Relaxed crystal structures

Cu2HgSiTe2S2 (C2), relaxed in r2SCAN+rVV10:
{"group": "C2", "cell": {"a": 12.245, "b": 5.799, "c": 5.761, "beta": 116}, "sites": [["Cu", "4c", 0.2493, 0, 0.3036], ["Hg", "2a", 0, 0.5037, 0], ["Si", "2b", 0, 0.0512, 0.5], ["Te", "4c", 0.1419, 0.7938, 0.8607], ["S", "4c", 0.1261, 0.2402, 0.4015]]}

CuBe2GaS4 (I-42m), relaxed in r2SCAN+rVV10:
{"group": "I-42m", "cell": {"a": 5.064, "c": 10.175}, "sites": [["Cu", "2a", 0, 0, 0], ["Be", "4d", 0, 0.5, 0.25], ["Ga", "2b", 0, 0, 0.5], ["S", "8i", 0.2491, 0.2491, 0.1363]]}

CuBe2GaS4 (I-4), relaxed in r2SCAN+rVV10:
{"group": "I-4", "cell": {"a": 5.076, "c": 10.073}, "sites": [["Cu", "2a", 0, 0, 0], ["Be", "2b", 0, 0, 0.5], ["Be", "2c", 0, 0.5, 0.25], ["Ga", "2d", 0, 0.5, 0.75], ["S", "8g", 0.2496, 0.2777, 0.1237]]}

LiCuSe2 (Pnnm), relaxed in r2SCAN+rVV10:
{"group": "Pnnm", "cell": {"a": 6.097, "b": 6.944, "c": 3.536}, "sites": [["Li", "2a", 0, 0, 0], ["Cu", "2d", 0, 0.5, 0.5], ["Se", "4g", 0.1884, 0.3507, 0]]}

LiCuSe2 (P21/c), relaxed in r2SCAN+rVV10:
{"group": "P2_1/c", "cell": {"a": 5.422, "b": 5.399, "c": 11.874, "beta": 108.8}, "sites": [["Li", "4e", 0.166, 0.4349, 0.3993], ["Cu", "4e", 0.7356, 0.2558, 0.2526], ["Se", "4e", 0.9914, 0.9134, 0.3543], ["Se", "4e", 0.6735, 0.5951, 0.3705]]}

LiCuSe2 (P21/c), relaxed in r2SCAN+rVV10:
{"group": "P2_1/c", "cell": {"a": 5.457, "b": 7.167, "c": 7.665, "beta": 88.87}, "sites": [["Li", "4e", 0.0627, 0.8876, 0.3504], ["Cu", "4e", 0.4802, 0.1186, 0.8655], ["Se", "4e", 0.1534, 0.0843, 0.08], ["Se", "4e", 0.3663, 0.9326, 0.6152]]}
